Relaxed structures from a DFT study of these cases:
- a regular As-As bond with added F near the interface of Al2O3 on As-terminated In0.5Ga0.5As(001)
- a regular As-As bond near the interface of Al2O3 on As-terminated In0.5Ga0.5As(001)

They can include metastable forms and reference structures, such as a clean host or a free molecule. Learned potentials proposed many of the starting structures, and made any amorphous part.

A periodic cell (Al58As56FGa24H4In24O81, net moment 1 μB), relaxed in r2SCAN:
248
Lattice="11.849 0 0 0 11.7451 0 -0.5169 -0.4714 31.2563" pbc="T T T"
As 0.928 0.714 0.211
As 7.955 2.068 0.236
As 4.143 4.712 0.193
As 8.127 7.738 0.246
As 10.656 4.824 0.395
H 5.25 5.737 0.384
As 0.679 6.491 0.496
As 3.478 9.336 0.628
As 9.622 9.692 0.627
In 11.81 2.737 1.548
In 5.801 8.712 1.561
Ga 2.649 11.447 1.596
Ga 8.544 -0.004 1.734
In 5.728 2.944 1.669
Ga 9.009 5.932 1.846
Ga 2.633 5.704 1.903
In 11.705 8.601 1.891
As 4.112 1.302 2.976
As 10.097 1.376 3.108
As 7.394 4.41 3.107
As 4.192 7.183 3.185
As 7.279 10.168 3.197
As 1.426 4.088 3.28
As 1.411 10.117 3.312
As 10.14 7.27 3.505
In 5.682 -0.056 4.596
Ga 8.701 2.825 4.57
Ga 2.852 2.692 4.659
In 5.717 5.704 4.693
Ga 2.832 8.633 4.706
In 11.597 11.604 4.67
In 11.721 5.613 4.75
Ga 8.672 8.747 4.763
As 1.436 1.271 6.131
As 7.343 1.354 6.07
As 1.45 7.127 6.146
As 4.195 10.184 6.111
As 4.179 4.159 6.15
As 10.034 4.212 6.153
As 7.31 7.209 6.151
As 10.06 10.161 6.215
Ga 8.682 -0.098 7.595
In 5.772 2.739 7.643
In 11.678 2.751 7.589
Ga 2.785 5.622 7.594
Ga 8.7 5.75 7.593
In 11.718 8.641 7.622
In 5.769 8.704 7.637
Ga 2.776 11.546 7.628
F 3.049 8.509 7.843
As 4.143 1.289 9.106
As 10.049 1.335 9.069
As 1.394 4.231 9.083
As 7.338 4.282 9.076
As 4.091 7.179 9.062
As 10.055 7.206 9.084
As 7.352 10.188 9.104
As 1.387 10.146 9.154
Ga 2.769 2.778 10.534
Ga 8.72 2.817 10.531
In 11.623 5.698 10.545
In 5.748 -0.142 10.613
In 11.629 -0.116 10.571
In 5.762 5.685 10.632
Ga 2.744 8.616 10.623
Ga 8.711 8.712 10.559
As 1.373 1.385 12.015
As 7.359 1.406 12.025
As 1.334 7.153 12.048
As 7.315 7.247 12.026
As 4.179 10.056 12.029
As 4.094 4.239 12.064
As 10.069 4.21 12.056
As 10.067 10.171 12.067
Ga 2.78 -0.15 13.323
Ga 8.66 5.711 13.42
Ga 8.749 -0.015 13.497
Ga 2.655 5.669 13.514
In -0.208 8.661 13.536
In -0.175 2.797 13.62
In 5.796 2.845 13.565
In 5.748 8.645 13.625
As 4.126 1.26 14.798
As 1.421 10.251 14.835
As 9.954 7.147 14.897
As 7.406 10.281 14.911
As 4 7.112 14.951
As 7.313 4.425 15.066
As 10.12 1.342 15.157
As 1.375 4.25 15.166
Ga 8.771 8.789 16.336
Ga 2.844 8.86 16.288
In 5.613 -0.192 16.381
Ga 2.774 2.529 16.425
Ga 8.693 2.93 16.475
In 11.517 5.794 16.503
In -0.096 -0.23 16.631
In 5.513 5.722 16.593
As 0.749 7.979 17.52
As 6.573 7.979 17.519
H 8.413 0.326 17.738
As 2.119 0.585 17.793
As 7.311 1.369 17.774
As 4.56 3.512 17.765
As 10.635 9.469 17.946
As 4.66 9.608 17.876
As 9.979 4.511 18.249
H 1.073 7.69 18.973
Al 3.005 3.965 19.44
O 9.606 -0.227 19.739
O 1.403 4.679 19.747
O 6.876 5.905 19.823
Al -0.169 3.761 19.861
Al 6.918 7.856 19.91
O -0.002 1.975 19.964
Al 8.63 5.718 19.972
Al 1.575 1.073 20.085
Al 7.468 1.758 20.2
O 6.943 9.63 20.184
O 4.526 0.373 20.31
O 8.772 7.494 20.398
Al 10.405 1.063 20.499
O 9.138 2.348 20.521
Al 8.335 10.681 20.516
O 2.742 2.513 20.65
O 3.819 5.177 20.557
Al 5.629 10.839 20.62
O 6.102 2.814 20.705
Al 4.501 1.986 20.754
Al 5.474 5.76 20.876
O 7.131 0.18 20.956
Al 2.129 5.856 21.037
O 5.455 7.528 21.084
O 1.146 -0.104 21.284
O 2.635 7.534 21.401
O 11.145 3.882 21.587
O 8.74 4.97 21.602
O 0.386 6.405 21.594
Al 9.852 8.254 21.653
O -0.3 8.908 21.839
O 9.134 9.88 21.875
Al 9.339 3.337 22.017
Al 4.143 8.333 22.006
O 4.737 10.05 22.009
O 10.503 0.75 22.278
O 6.24 5.144 22.404
Al 1.084 7.867 22.385
Al 0.66 10.416 22.37
O 4.415 2.672 22.493
Al 6.181 3.343 22.46
O 1.987 4.777 22.496
O 7.798 2.562 22.641
Al 0.186 5.005 22.626
Al 2.714 3.212 22.741
Al 7.927 5.913 22.919
O 9.297 7.172 22.983
O 1.942 9.409 23.028
Al 9.742 10.857 23.216
Al 11.415 1.853 23.339
O 1.243 2.431 23.304
Al 4.8 10.986 23.574
O 5.895 0.755 23.739
O 10.105 3.011 23.675
O 4.108 7.725 23.709
O 11.417 10.738 23.817
O 8.477 0.03 24.005
Al 7.478 1.487 24.01
O 3.538 0.522 24.11
O 1.239 7.307 24.083
O 7.099 7.077 24.216
O 6.119 3.158 24.308
O -0.401 5.18 24.313
Al 4.64 1.948 24.429
O 8.315 4.864 24.381
O 6.143 10.016 24.362
O 9.068 9.447 24.524
O 3.228 3.304 24.61
Al 8.821 7.725 24.619
Al 2.59 8.574 24.558
Al 5.402 7.191 24.774
O 3.776 9.974 24.842
Al 9.961 4.306 24.902
O -0.029 1.404 25.015
Al 7.724 10.454 24.956
Al 6.685 4.628 25.107
Al 1.53 2.393 25.207
O 5.125 5.486 25.26
Al 0.826 6.087 25.314
Al -0.125 -0.286 25.399
Al 3.027 -0.294 25.665
O 7.904 1.666 25.803
Al 3.611 4.618 25.802
O 2.485 5.902 25.93
O 1.365 10.738 25.926
O 9.582 6.963 25.95
Al 5.328 9.852 25.984
O 0.984 3.689 26.234
O 2.464 1.304 26.278
O 4.947 1.971 26.255
O 5.337 8.093 26.306
O 2.249 8.436 26.316
O 9.864 3.458 26.446
O 10.32 0.032 26.477
Al 9.535 1.665 26.596
O 7.119 10.255 26.591
Al 6.562 2.325 26.764
O 6.826 4.089 26.751
O 0.308 6.708 26.897
O 4.424 11.114 26.872
Al 10.596 7.544 27.239
O 11.156 9.244 27.257
Al 1.149 9.551 27.335
O 3.519 3.854 27.443
Al 3.507 2.034 27.533
Al 2.155 6.977 27.471
Al 1.111 3.656 27.972
Al 5.217 7.616 28.039
Al 10.633 10.815 27.986
O 3.846 6.523 28.238
Al 9.701 3.703 28.303
Al 6.766 4.844 28.344
Al 7.701 10.011 28.255
O 9.389 1.926 28.367
O 6.907 2.014 28.427
O 6.601 6.58 28.415
O 8.422 8.457 28.356
O 0.476 11.126 28.361
O 1.86 2.129 28.612
Al 4.759 11.213 28.64
O 11.363 4.099 28.68
O 1.692 5.293 28.692
O 1.781 8.44 28.655
O 9.058 11.107 28.718
O 8.474 4.909 28.756
O 10.355 6.751 28.831
O 4.712 9.155 28.772
O 4.462 1.334 28.895
Al 3.628 4.889 28.969
O 6.554 11.164 29.008
Al 8.453 6.855 29.091
Al 8.009 0.799 29.206
O 5.434 4.093 29.209
O 2.983 11.032 29.176
Al 1.559 0.453 29.343
Al -0.076 5.726 29.35
Al 3.069 9.269 29.579
Al 5.677 2.351 29.7
H 9.546 9.41 30.457

A periodic cell (Al58As56FGa24H4In24O81, charge +1), relaxed in r2SCAN:
248
Lattice="11.849 0 0 0 11.7451 0 -0.5169 -0.4714 31.2563" pbc="T T T"
As 0.913 0.75 0.209
As 7.935 2.09 0.231
As 4.133 4.741 0.199
As 8.102 7.751 0.246
As 10.635 4.861 0.386
H 5.241 5.766 0.389
As 0.656 6.527 0.467
As 3.436 9.362 0.624
As 9.579 9.718 0.623
In 11.794 2.78 1.531
In 5.769 8.732 1.513
Ga 2.637 11.489 1.583
Ga 8.501 0.027 1.714
In 5.711 2.971 1.659
Ga 2.61 5.756 1.874
Ga 8.996 5.959 1.85
In 11.679 8.634 1.852
As 4.093 1.333 2.989
As 10.063 1.418 3.077
As 7.371 4.441 3.103
As 4.174 7.216 3.175
As 7.21 10.199 3.164
As 1.401 4.157 3.263
As 1.38 10.15 3.288
As 10.124 7.319 3.498
In 5.64 -0.054 4.611
Ga 2.847 2.782 4.619
Ga 8.675 2.856 4.551
In 11.562 11.647 4.615
In 5.699 5.737 4.683
Ga 2.793 8.662 4.656
Ga 8.587 8.771 4.702
In 11.711 5.674 4.751
As 1.385 1.371 6.055
As 7.298 1.389 6.056
As 10.006 4.266 6.132
As 4.127 10.166 6.13
As 9.955 10.227 6.118
As 4.155 4.219 6.16
As 1.462 7.195 6.169
As 7.267 7.253 6.155
Ga 2.818 -0.015 7.493
In 11.52 8.613 7.453
Ga 8.627 -0.061 7.576
In 5.755 2.787 7.641
In 11.653 2.826 7.572
Ga 2.773 5.685 7.616
Ga 8.664 5.775 7.59
In 5.721 8.733 7.656
As 0.989 10.564 8.664
As 9.973 1.426 9.023
As 4.155 1.3 9.11
As 1.411 4.247 9.079
As 7.318 4.31 9.088
As 4.167 7.143 9.068
As 10.05 7.203 9.096
As 7.351 10.186 9.089
F 1.801 9.443 9.967
Ga 2.788 2.791 10.545
Ga 8.679 2.86 10.539
In 11.638 5.684 10.548
In 5.771 -0.155 10.613
In 11.498 0.037 10.588
In 5.726 5.71 10.608
Ga 8.695 8.703 10.564
Ga 3.065 8.262 10.913
As 1.409 1.351 12
As 7.382 1.385 12.03
As 7.329 7.211 12.027
As 10.102 10.135 12.041
As 4.146 4.199 12.079
As 10.088 4.193 12.058
As 1.374 7.017 12.14
As 4.272 10.019 12.087
Ga 2.798 11.54 13.335
Ga 8.68 5.693 13.426
Ga 8.784 -0.045 13.496
In -0.158 8.639 13.535
In -0.154 2.76 13.62
In 5.819 2.809 13.585
Ga 2.7 5.544 13.592
In 5.831 8.598 13.695
As 4.149 1.216 14.796
As 1.439 10.224 14.846
As 9.99 7.128 14.884
As 7.463 10.264 14.938
As 4.033 7.066 14.958
As 7.336 4.401 15.068
As 10.139 1.314 15.16
As 1.387 4.173 15.209
Ga 2.873 8.821 16.284
In 5.64 -0.218 16.391
Ga 2.798 2.459 16.449
Ga 8.817 8.758 16.355
Ga 8.71 2.912 16.485
In 11.534 5.767 16.506
In 5.54 5.687 16.615
In -0.083 11.49 16.648
As 0.783 7.945 17.516
As 6.604 7.953 17.514
H 8.43 0.312 17.747
As 2.141 0.521 17.809
As 7.325 1.353 17.781
As 4.572 3.48 17.77
As 4.678 9.575 17.86
As 10.672 9.435 17.962
As 9.984 4.498 18.245
H 1.119 7.654 18.964
Al 3.012 3.957 19.439
O 9.623 -0.243 19.731
O 1.409 4.67 19.739
O 6.878 5.901 19.821
Al -0.16 3.75 19.86
Al 6.924 7.853 19.912
O 0.007 1.963 19.95
Al 8.632 5.713 19.97
Al 1.581 1.059 20.087
Al 7.473 1.755 20.213
O 6.948 9.63 20.176
O 4.546 0.363 20.301
O 8.777 7.489 20.394
Al 10.413 1.053 20.494
O 9.146 2.34 20.514
O 3.824 5.174 20.548
Al 8.348 10.675 20.512
O 2.749 2.499 20.631
Al 5.649 10.839 20.642
O 6.101 2.808 20.704
Al 4.503 1.975 20.754
Al 5.475 5.759 20.875
O 7.15 0.174 20.967
Al 2.132 5.852 21.031
O 5.459 7.528 21.081
O 1.148 -0.109 21.29
O 2.639 7.528 21.4
O 11.152 3.872 21.583
O 8.744 4.964 21.597
O 0.388 6.399 21.587
Al 9.857 8.247 21.652
O -0.297 8.901 21.839
O 9.138 9.872 21.873
Al 9.343 3.33 22.011
Al 4.145 8.33 22.006
O 4.742 10.047 22.012
O 10.505 0.746 22.273
O 6.241 5.141 22.401
Al 1.087 7.859 22.385
Al 0.66 10.409 22.372
O 4.412 2.667 22.489
Al 6.179 3.341 22.457
O 1.99 4.773 22.49
O 7.797 2.557 22.631
Al 0.188 5 22.621
Al 2.717 3.212 22.753
Al 7.929 5.908 22.914
O 9.297 7.167 22.98
O 1.943 9.402 23.03
Al 9.742 10.851 23.216
Al 11.414 1.849 23.334
O 1.243 2.429 23.306
Al 4.797 10.984 23.577
O 5.895 0.753 23.735
O 10.102 3.006 23.669
O 4.109 7.725 23.71
O 11.417 10.735 23.817
O 8.478 0.027 24.002
Al 7.48 1.484 24.002
O 3.537 0.521 24.111
O 1.239 7.296 24.084
O 7.098 7.073 24.215
O 6.118 3.158 24.304
O -0.402 5.175 24.308
Al 4.641 1.945 24.427
O 8.315 4.861 24.375
O 6.14 10.013 24.364
O 9.064 9.445 24.524
O 3.228 3.305 24.61
Al 8.816 7.723 24.613
Al 2.589 8.569 24.556
Al 5.404 7.194 24.775
O 3.772 9.973 24.845
Al 9.96 4.303 24.892
O -0.037 1.406 25.016
Al 7.721 10.454 24.955
Al 6.684 4.632 25.1
Al 1.524 2.395 25.207
O 5.124 5.488 25.258
Al 0.826 6.075 25.316
Al -0.13 -0.285 25.397
Al 3.022 -0.293 25.665
O 7.905 1.668 25.796
Al 3.614 4.621 25.799
O 2.487 5.904 25.933
O 9.576 6.964 25.947
O 1.359 10.743 25.932
Al 5.324 9.855 25.985
O 0.982 3.697 26.23
O 2.458 1.307 26.276
O 4.945 1.969 26.252
O 5.337 8.096 26.31
O 2.24 8.438 26.314
O 9.864 3.46 26.439
O 10.316 0.033 26.476
Al 9.536 1.667 26.587
O 7.113 10.268 26.592
O 6.822 4.092 26.746
Al 6.561 2.328 26.75
O 0.305 6.697 26.906
O 4.416 11.114 26.875
Al 10.595 7.546 27.226
O 11.15 9.244 27.252
Al 1.142 9.552 27.332
O 3.521 3.856 27.441
Al 3.506 2.037 27.525
Al 2.158 6.982 27.465
Al 1.105 3.658 27.97
Al 5.216 7.621 28.042
Al 10.625 10.816 27.983
O 3.844 6.529 28.242
Al 9.696 3.71 28.288
Al 6.759 4.842 28.34
Al 7.689 10.024 28.255
O 9.384 1.933 28.361
O 6.903 2.022 28.417
O 6.596 6.578 28.418
O 8.397 8.468 28.369
O 0.465 11.123 28.37
O 1.853 2.133 28.609
Al 4.752 11.219 28.64
O 11.355 4.11 28.674
O 1.693 5.291 28.691
O 1.774 8.44 28.653
O 9.052 11.115 28.719
O 8.467 4.911 28.753
O 10.339 6.763 28.819
O 4.706 9.158 28.782
O 4.453 1.339 28.893
Al 3.624 4.892 28.962
O 6.547 11.177 29.013
Al 8.44 6.858 29.076
Al 8.008 0.811 29.194
O 5.426 4.096 29.213
O 2.975 11.039 29.18
Al 1.552 0.46 29.334
Al -0.077 5.747 29.311
Al 3.058 9.275 29.572
Al 5.672 2.353 29.684
H 9.48 9.447 30.449

A periodic cell (Al58As56FGa24H4In24O81, charge +1), relaxed in r2SCAN:
248
Lattice="11.849 0 0 0 11.7451 0 -0.5169 -0.4714 31.2563" pbc="T T T"
As 0.932 0.708 0.213
As 7.969 2.056 0.236
As 4.15 4.693 0.197
As 8.133 7.724 0.252
As 10.656 4.807 0.379
H 5.257 5.715 0.402
As 0.681 6.469 0.466
As 3.474 9.298 0.616
As 9.617 9.686 0.632
In 11.812 2.733 1.546
In 5.811 8.704 1.532
Ga 2.657 11.415 1.567
Ga 8.533 -0.011 1.73
In 5.736 2.914 1.65
Ga 9.028 5.917 1.839
In 11.728 8.589 1.839
Ga 2.631 5.69 1.884
As 4.129 1.235 2.949
As 10.1 1.362 3.101
As 7.411 4.386 3.081
As 4.195 7.174 3.166
As 7.265 10.154 3.199
As 1.424 4.092 3.281
As 1.407 10.107 3.295
As 10.179 7.269 3.478
Ga 2.847 2.623 4.574
Ga 8.708 2.812 4.554
In 5.738 5.689 4.637
In 5.662 11.639 4.628
Ga 2.82 8.61 4.658
Ga 8.704 8.743 4.713
In 11.594 11.591 4.656
In 11.743 5.637 4.766
As 4.226 4.051 6.022
As 1.429 1.271 6.11
As 7.347 1.329 6.059
As 10.042 4.215 6.14
As 7.35 7.19 6.086
As 1.493 7.161 6.181
As 4.109 10.144 6.151
As 10.064 10.147 6.204
Ga 2.818 5.485 7.398
In 5.851 8.761 7.515
Ga 8.691 -0.103 7.585
In 5.793 2.724 7.628
In 11.696 2.774 7.582
Ga 8.704 5.741 7.576
In 11.686 8.627 7.638
Ga 2.767 11.606 7.642
As 4.526 6.77 8.649
As 10.036 1.368 9.048
As 4.141 1.321 9.107
As 1.432 4.277 9.053
As 7.344 4.277 9.067
As 10.028 7.204 9.086
As 1.31 10.231 9.119
As 7.343 10.197 9.098
F 3.136 7.746 9.477
Ga 2.765 2.812 10.535
Ga 8.721 2.831 10.528
In 11.627 5.721 10.526
In 5.747 -0.107 10.602
In 11.573 -0.049 10.588
Ga 8.692 8.718 10.565
In 5.779 5.649 10.672
Ga 2.431 8.951 10.877
As 1.367 1.416 12.011
As 7.348 1.433 12.025
As 10.075 4.231 12.044
As 7.298 7.26 12.032
As 4.077 4.258 12.082
As 1.259 7.188 12.099
As 4.191 10.113 12.061
As 10.041 10.188 12.065
Ga 2.772 -0.096 13.357
Ga 8.652 5.726 13.42
Ga 8.727 0.006 13.502
Ga 2.65 5.707 13.532
In -0.189 2.818 13.627
In 5.776 2.864 13.579
In 11.569 8.691 13.6
In 5.737 8.643 13.656
As 4.123 1.288 14.823
As 1.4 10.28 14.833
As 9.912 7.151 14.931
As 7.384 10.304 14.914
As 3.984 7.136 14.969
As 7.307 4.439 15.064
As 10.104 1.359 15.155
As 1.361 4.278 15.161
Ga 2.822 8.893 16.296
In 5.598 -0.173 16.407
Ga 2.763 2.562 16.433
Ga 8.737 8.809 16.355
Ga 8.683 2.946 16.485
In 11.504 5.808 16.519
In -0.113 -0.204 16.641
In 5.508 5.734 16.6
As 0.733 8.001 17.516
As 6.554 7.993 17.524
H 8.41 0.34 17.74
As 2.111 0.604 17.782
As 7.306 1.381 17.784
As 4.56 3.531 17.756
As 10.618 9.492 17.946
As 4.639 9.62 17.88
As 9.978 4.51 18.252
H 1.064 7.719 18.967
Al 3.009 3.968 19.444
O 9.604 -0.222 19.735
O 1.405 4.681 19.747
O 6.872 5.911 19.819
Al -0.164 3.761 19.866
Al 6.915 7.861 19.916
O 0 1.976 19.962
Al 8.626 5.722 19.974
Al 1.577 1.076 20.083
Al 7.466 1.764 20.216
O 6.94 9.637 20.18
O 4.53 0.369 20.305
O 8.771 7.498 20.395
Al 10.405 1.066 20.499
O 9.139 2.353 20.518
Al 8.337 10.685 20.516
O 2.75 2.509 20.631
O 3.82 5.178 20.56
Al 5.635 10.843 20.637
O 6.09 2.814 20.708
Al 4.496 1.976 20.772
Al 5.473 5.763 20.878
O 7.135 0.183 20.965
Al 2.129 5.857 21.04
O 5.454 7.532 21.085
O 1.153 -0.106 21.278
O 2.634 7.534 21.402
O 11.146 3.884 21.589
O 8.738 4.972 21.6
O 0.385 6.406 21.595
Al 9.854 8.255 21.653
O -0.298 8.909 21.836
O 9.136 9.88 21.872
Al 9.339 3.34 22.016
Al 4.141 8.334 22.009
O 4.738 10.051 22.014
O 10.506 0.752 22.275
O 6.239 5.146 22.404
Al 1.083 7.866 22.389
Al 0.665 10.416 22.365
O 4.408 2.669 22.5
Al 6.177 3.346 22.462
O 1.986 4.778 22.5
O 7.794 2.562 22.632
Al 0.184 5.008 22.629
Al 2.716 3.221 22.769
Al 7.927 5.915 22.92
O 9.3 7.171 22.981
O 1.944 9.407 23.03
Al 9.746 10.856 23.214
Al 11.414 1.854 23.34
O 1.244 2.427 23.312
Al 4.801 10.984 23.579
O 5.897 0.754 23.735
O 10.101 3.011 23.674
O 4.109 7.723 23.711
O 11.422 10.74 23.812
O 8.48 0.029 24.001
Al 7.481 1.486 24.004
O 3.54 0.519 24.114
O 1.237 7.304 24.088
O 7.102 7.08 24.215
O 6.119 3.157 24.308
O -0.4 5.177 24.318
Al 4.644 1.943 24.432
O 8.315 4.864 24.381
O 6.145 10.015 24.365
O 9.072 9.447 24.523
O 3.231 3.303 24.618
Al 8.824 7.726 24.616
Al 2.591 8.571 24.558
Al 5.406 7.191 24.773
O 3.777 9.97 24.846
Al 9.96 4.306 24.901
O -0.037 1.406 25.021
Al 7.727 10.454 24.955
Al 6.687 4.626 25.108
Al 1.527 2.388 25.214
O 5.129 5.486 25.263
Al 0.828 6.081 25.321
Al -0.124 -0.288 25.396
Al 3.028 -0.298 25.667
O 7.91 1.665 25.798
Al 3.618 4.618 25.806
O 2.49 5.9 25.934
O 9.587 6.963 25.947
O 1.365 10.736 25.927
Al 5.331 9.85 25.986
O 0.989 3.687 26.238
O 2.464 1.3 26.281
O 4.953 1.961 26.256
O 5.343 8.091 26.309
O 2.249 8.433 26.316
O 9.867 3.457 26.444
O 10.322 0.025 26.477
Al 9.544 1.662 26.586
O 7.122 10.257 26.591
Al 6.569 2.319 26.759
O 6.827 4.084 26.752
O 0.312 6.694 26.916
O 4.422 11.108 26.877
Al 10.599 7.542 27.235
O 11.159 9.239 27.256
Al 1.15 9.547 27.334
O 3.531 3.848 27.444
Al 3.516 2.028 27.53
Al 2.168 6.978 27.467
Al 1.117 3.645 27.976
Al 5.227 7.612 28.04
Al 10.637 10.811 27.984
O 3.854 6.52 28.241
Al 9.706 3.699 28.296
Al 6.77 4.836 28.346
Al 7.702 10.01 28.254
O 9.396 1.921 28.361
O 6.915 2.013 28.426
O 6.607 6.572 28.419
O 8.415 8.455 28.364
O 0.48 11.117 28.366
O 1.866 2.121 28.618
Al 4.765 11.209 28.641
O 11.367 4.099 28.674
O 1.708 5.279 28.694
O 1.785 8.434 28.654
O 9.064 11.101 28.721
O 8.478 4.902 28.757
O 10.352 6.752 28.827
O 4.721 9.149 28.778
O 4.466 1.329 28.897
Al 3.633 4.883 28.965
O 6.56 11.165 29.01
Al 8.453 6.847 29.082
Al 8.02 0.796 29.196
O 5.438 4.088 29.217
O 2.991 11.026 29.189
Al 1.566 0.446 29.34
Al -0.061 5.735 29.308
Al 3.075 9.26 29.572
Al 5.682 2.345 29.693
H 9.503 9.427 30.455

A periodic cell (Al58As56FGa24H4In24O81, charge +1), relaxed in r2SCAN:
248
Lattice="11.849 0 0 0 11.7451 0 -0.5169 -0.4714 31.2563" pbc="T T T"
As 0.938 0.739 0.22
As 7.968 2.081 0.233
As 4.149 4.738 0.189
As 8.145 7.748 0.255
As 10.653 4.835 0.396
H 5.24 5.781 0.376
As 0.68 6.494 0.466
As 3.495 9.361 0.631
As 9.632 9.711 0.621
In 5.83 8.738 1.525
In 11.817 2.763 1.554
In 5.75 2.991 1.634
Ga 2.669 11.476 1.584
Ga 8.552 0.015 1.722
In 11.743 8.626 1.833
Ga 2.626 5.716 1.884
Ga 9.028 5.95 1.861
As 4.116 1.367 2.944
As 10.103 1.395 3.106
As 7.401 4.433 3.113
As 4.203 7.199 3.147
As 7.286 10.186 3.193
As 1.428 4.122 3.296
As 1.421 10.137 3.295
As 10.201 7.305 3.481
In 5.702 0.03 4.531
Ga 8.714 2.852 4.563
Ga 2.855 8.641 4.646
Ga 2.854 2.716 4.658
In 5.687 5.712 4.669
Ga 8.716 8.756 4.717
In 11.605 11.618 4.653
In 11.756 5.668 4.775
As 4.154 10.273 6.018
As 1.44 1.277 6.129
As 7.358 1.382 6.074
As 10.048 4.248 6.147
As 7.351 7.183 6.094
As 4.172 4.182 6.167
As 1.5 7.203 6.179
As 10.06 10.185 6.203
In 6.113 9.108 7.242
Ga 8.735 -0.039 7.608
In 5.775 2.756 7.646
In 11.665 2.751 7.57
Ga 2.69 5.574 7.579
Ga 8.711 5.75 7.615
In 11.683 8.657 7.618
Ga 2.795 11.581 7.637
F 4.443 8.266 8.359
As 4.148 1.303 9.109
As 10.091 1.345 9.089
As 1.35 4.202 9.106
As 7.35 4.277 9.082
As 10.061 7.202 9.09
As 1.437 10.094 9.114
As 7.418 10.257 9.129
As 3.79 6.87 9.388
Ga 8.71 2.796 10.537
In 5.713 -0.16 10.619
In 11.667 -0.156 10.553
Ga 2.764 2.772 10.553
In 5.796 5.681 10.647
In 11.58 5.667 10.575
Ga 8.722 8.696 10.566
Ga 2.584 8.589 10.743
As 1.373 1.363 12.012
As 7.332 1.389 12.021
As 7.316 7.252 12.037
As 4.153 10.009 12.015
As 4.091 4.24 12.064
As 10.04 4.179 12.077
As 1.224 7.116 12.142
As 10.065 10.171 12.054
Ga 2.775 -0.176 13.325
Ga 8.64 5.698 13.433
Ga 8.733 -0.02 13.493
Ga 2.641 5.645 13.539
In -0.186 2.767 13.626
In 5.772 2.829 13.575
In 5.729 8.63 13.642
In 11.565 8.669 13.607
As 4.117 1.234 14.798
As 1.401 10.246 14.838
As 9.909 7.122 14.934
As 7.396 10.269 14.906
As 3.983 7.098 14.956
As 7.292 4.409 15.068
As 10.102 1.324 15.16
As 1.361 4.222 15.17
Ga 2.824 8.852 16.289
In 5.608 -0.203 16.39
Ga 2.766 2.503 16.429
Ga 8.736 8.776 16.359
Ga 8.679 2.921 16.482
In 11.507 5.775 16.511
In -0.11 -0.237 16.647
In 5.498 5.708 16.602
As 0.734 7.967 17.516
As 6.549 7.971 17.521
H 8.408 0.316 17.74
As 2.114 0.562 17.795
As 7.303 1.356 17.781
As 4.551 3.497 17.757
As 10.619 9.458 17.949
As 4.635 9.6 17.87
As 9.972 4.494 18.249
H 1.062 7.68 18.967
Al 3.004 3.96 19.441
O 9.608 -0.233 19.733
O 1.402 4.674 19.743
O 6.871 5.904 19.818
Al -0.168 3.753 19.862
Al 6.913 7.856 19.912
O 0 1.968 19.96
Al 8.624 5.716 19.97
Al 1.576 1.066 20.087
Al 7.467 1.756 20.211
O 6.939 9.632 20.175
O 4.532 0.366 20.303
O 8.769 7.492 20.393
Al 10.405 1.058 20.496
O 9.139 2.344 20.516
Al 8.338 10.678 20.513
O 2.745 2.505 20.641
O 3.819 5.174 20.551
Al 5.637 10.84 20.637
O 6.096 2.811 20.703
Al 4.499 1.976 20.76
Al 5.471 5.76 20.876
O 7.138 0.176 20.966
Al 2.128 5.854 21.035
O 5.453 7.528 21.085
O 1.15 -0.109 21.286
O 2.634 7.529 21.403
O 11.146 3.878 21.585
O 8.739 4.967 21.596
O 0.385 6.402 21.593
Al 9.853 8.25 21.65
O -0.299 8.904 21.84
O 9.135 9.875 21.872
Al 9.339 3.334 22.012
Al 4.14 8.332 22.008
O 4.738 10.048 22.014
O 10.504 0.746 22.274
O 6.239 5.143 22.402
Al 1.083 7.861 22.39
Al 0.662 10.41 22.37
O 4.413 2.666 22.494
Al 6.179 3.343 22.458
O 1.986 4.773 22.493
O 7.795 2.559 22.632
Al 0.185 5.002 22.625
Al 2.714 3.211 22.748
Al 7.928 5.911 22.914
O 9.298 7.168 22.979
O 1.942 9.403 23.032
Al 9.744 10.853 23.213
Al 11.413 1.849 23.336
O 1.243 2.426 23.306
Al 4.799 10.984 23.578
O 5.897 0.753 23.738
O 10.101 3.006 23.67
O 4.108 7.725 23.712
O 11.42 10.738 23.816
O 8.479 0.027 24.002
Al 7.481 1.484 24.003
O 3.539 0.52 24.112
O 1.238 7.299 24.09
O 7.1 7.074 24.216
O 6.119 3.158 24.306
O -0.401 5.175 24.313
Al 4.642 1.945 24.427
O 8.317 4.863 24.375
O 6.143 10.013 24.365
O 9.068 9.445 24.523
O 3.229 3.304 24.61
Al 8.822 7.723 24.614
Al 2.59 8.569 24.559
Al 5.405 7.194 24.774
O 3.775 9.972 24.847
Al 9.96 4.303 24.893
O -0.036 1.408 25.019
Al 7.725 10.453 24.955
Al 6.686 4.632 25.1
Al 1.528 2.394 25.207
O 5.127 5.488 25.259
Al 0.828 6.073 25.32
Al -0.125 -0.285 25.396
Al 3.026 -0.294 25.666
O 7.911 1.669 25.796
Al 3.616 4.62 25.797
O 2.492 5.905 25.934
O 9.583 6.965 25.949
O 1.363 10.742 25.934
Al 5.329 9.854 25.986
O 0.989 3.697 26.231
O 2.463 1.306 26.278
O 4.951 1.969 26.254
O 5.343 8.095 26.309
O 2.246 8.438 26.319
O 9.869 3.46 26.44
O 10.322 0.029 26.477
Al 9.544 1.666 26.585
O 7.119 10.264 26.592
O 6.83 4.093 26.746
Al 6.568 2.328 26.751
O 0.311 6.695 26.913
O 4.422 11.115 26.875
Al 10.601 7.546 27.23
O 11.159 9.243 27.258
Al 1.15 9.552 27.338
O 3.527 3.854 27.439
Al 3.514 2.034 27.526
Al 2.167 6.981 27.467
Al 1.116 3.654 27.97
Al 5.227 7.62 28.04
Al 10.634 10.815 27.984
O 3.855 6.528 28.24
Al 9.706 3.707 28.288
Al 6.772 4.843 28.34
Al 7.698 10.021 28.255
O 9.395 1.929 28.359
O 6.913 2.022 28.418
O 6.607 6.579 28.423
O 8.41 8.466 28.369
O 0.474 11.123 28.375
O 1.863 2.13 28.612
Al 4.763 11.219 28.64
O 11.365 4.107 28.674
O 1.705 5.288 28.689
O 1.786 8.439 28.66
O 9.061 11.112 28.721
O 8.479 4.909 28.756
O 10.351 6.761 28.825
O 4.72 9.157 28.778
O 4.464 1.338 28.896
Al 3.634 4.891 28.958
O 6.558 11.177 29.012
Al 8.453 6.857 29.08
Al 8.019 0.809 29.192
O 5.438 4.096 29.21
O 2.986 11.036 29.181
Al 1.563 0.457 29.338
Al -0.062 5.744 29.306
Al 3.075 9.273 29.574
Al 5.683 2.353 29.684
H 9.524 9.435 30.444
